Relaxed point defects in Te3SeBe4 (I-42m)

Each is one defect in a periodic cell, named by the atoms that it adds and removes. Nearby atoms may have rearranged, and its site needn't be the most stable one. Unless it was free, the lattice is the bulk crystal's, which may come from another functional.

One interstitial H atom (Be24HSe6Te18, charge +1), loosely relaxed in r2SCAN+rVV10:
49
Lattice="2.7597 -8.279 -5.5112 2.7597 8.279 -5.5112 8.279 -2.7597 5.5112" pbc="T T T"
H 4.33 1.821 -8.445
Te 5.521 -2.764 -8.245
Te 8.289 0.013 -8.237
Be 6.829 -4.225 -6.83
Be 4.242 -1.311 -6.815
Be 9.729 -1.311 -6.824
Be 6.901 1.249 -6.712
Be 4.194 4.299 -6.708
Te 2.785 -8.278 -5.492
Se 5.531 -5.528 -5.512
Te 8.273 -2.764 -5.5
Se 5.521 -0.012 -5.479
Te 2.763 2.754 -5.481
Te 8.314 2.774 -5.451
Se 5.534 5.556 -5.444
Be 12.188 -1.447 -4.375
Be 4.258 -4.186 -4.293
Be 6.825 -6.821 -4.182
Be 9.715 -4.257 -4.225
Be 6.819 -1.319 -4.174
Be 4.225 1.296 -4.164
Be 9.743 1.286 -4.136
Be 6.827 4.228 -4.144
Be 4.222 6.826 -4.132
Te 8.28 -5.522 -2.745
Te 5.493 -2.784 -2.726
Te 11.004 -2.803 -2.727
Te 2.761 -0.001 -2.736
Te 8.271 -0.016 -2.728
Te 5.526 2.755 -2.737
Te 11.058 2.755 -2.722
Te 8.293 5.524 -2.722
Te 2.919 -5.389 -2.553
Be 9.588 -6.984 -1.332
Be 6.993 -4.065 -1.302
Be 9.566 -1.455 -1.291
Be 4.054 -1.448 -1.292
Be 1.465 1.472 -1.327
Be 6.977 1.455 -1.304
Be 9.577 4.05 -1.303
Se 8.267 -8.263 0.006
Te 11.024 -5.515 0.001
Se 8.282 -2.763 0.02
Te 5.523 -0.002 0.02
Se 8.287 2.752 0.009
Be 9.579 -4.053 1.341
Be 6.979 -1.465 1.333
Be 9.575 1.466 1.337
Te 8.282 -0.003 2.761

One interstitial H atom (Be24HSe6Te18, charge -1), loosely relaxed in r2SCAN+rVV10:
49
Lattice="2.7597 -8.279 -5.5112 2.7597 8.279 -5.5112 8.279 -2.7597 5.5112" pbc="T T T"
Te 5.501 -2.767 -8.262
Te 5.521 2.757 -8.25
Be 6.803 -4.216 -6.802
Be 4.199 -1.32 -6.785
Be 6.811 1.294 -6.817
Be 4.207 4.204 -6.833
Se 5.456 -5.515 -5.557
Te 8.261 -2.763 -5.558
Te 13.773 -2.769 -5.507
Se 5.523 -0.005 -5.506
Te 8.275 2.744 -5.497
Se 5.506 5.508 -5.511
Se 11.018 -0.019 -5.354
Be 6.736 -6.768 -4.241
Be 4.179 -4.194 -4.222
Be 9.686 -4.203 -4.235
Be 6.83 -1.353 -4.22
Be 4.217 1.275 -4.189
Be 6.796 4.201 -4.194
Be 4.194 6.795 -4.193
Be 12.344 -1.33 -4.146
Be 9.705 1.298 -4.145
Te 5.457 -8.25 -2.8
Te 8.228 -5.501 -2.806
Te 5.502 -2.771 -2.756
Te 11.033 -2.794 -2.757
Te 2.753 -0.023 -2.751
Te 5.496 2.749 -2.752
Te 8.251 -0.022 -2.739
Te 11.038 2.756 -2.748
H 8.264 -8.301 -2.54
Be 7.433 -9.121 -1.731
Be 9.089 -7.468 -1.731
Be 6.963 -4.078 -1.34
Be 4.061 -1.474 -1.322
Be 9.587 -1.482 -1.34
Be 1.435 1.436 -1.339
Be 6.947 1.435 -1.318
Be 9.569 4.036 -1.312
Te 11.028 -5.541 -0.037
Se 8.305 -2.808 -0.046
Te 5.499 -0.016 0.018
Te 11.033 -0.014 0.002
Se 8.256 2.743 -0.008
Be 9.619 -4.104 1.282
Be 7.025 -1.544 1.262
Be 9.568 1.462 1.311
Te 5.547 -2.819 2.717
Te 8.302 -0.057 2.693

One interstitial H atom (Be24HSe6Te18, atomic moments summing to 0.6 μB), loosely relaxed in r2SCAN+rVV10:
49
Lattice="2.7597 -8.279 -5.5112 2.7597 8.279 -5.5112 8.279 -2.7597 5.5112" pbc="T T T"
Te 8.242 -0.001 -8.257
Te 5.516 -2.78 -8.239
Be 9.672 -1.333 -6.879
Be 6.819 -4.243 -6.809
Be 4.213 -1.34 -6.802
Be 6.892 1.25 -6.706
Be 4.272 4.267 -6.713
Se 10.922 -0.009 -5.614
Se 5.524 -5.535 -5.485
Te 2.746 -2.798 -5.458
Te 8.274 -2.789 -5.495
Te 13.762 -2.743 -5.474
Se 5.524 -0.033 -5.47
Te 2.783 2.744 -5.486
Te 8.332 2.752 -5.417
Se 5.531 5.576 -5.416
Be 12.059 -1.421 -4.358
Be 6.81 -6.836 -4.165
Be 9.719 -4.276 -4.175
Be 4.287 -4.194 -4.164
Be 6.86 -1.294 -4.166
Be 4.234 1.283 -4.16
Be 6.827 4.218 -4.151
Be 9.778 1.267 -4.146
Be 4.174 6.843 -4.148
H 12.495 -0.429 -3.492
Te 8.259 -5.543 -2.728
Te 11.003 -2.837 -2.729
Te 5.572 -2.724 -2.721
Te 2.774 -0.002 -2.713
Te 8.306 -0.006 -2.718
Te 5.532 2.746 -2.724
Te 11.091 2.71 -2.714
Te 8.288 5.498 -2.727
Te 3.056 -5.338 -2.456
Be 9.569 -7.011 -1.319
Be 6.994 -4.068 -1.281
Be 4.075 -1.458 -1.279
Be 9.596 -1.485 -1.3
Be 6.993 1.446 -1.292
Be 1.448 1.45 -1.287
Be 9.603 4.031 -1.306
Se 8.302 -2.774 0.036
Te 5.532 -0.005 0.038
Se 8.294 2.743 0.018
Be 6.986 -1.487 1.342
Be 9.584 1.44 1.337
Be 9.592 -4.072 1.366
Te 8.286 -0.023 2.772
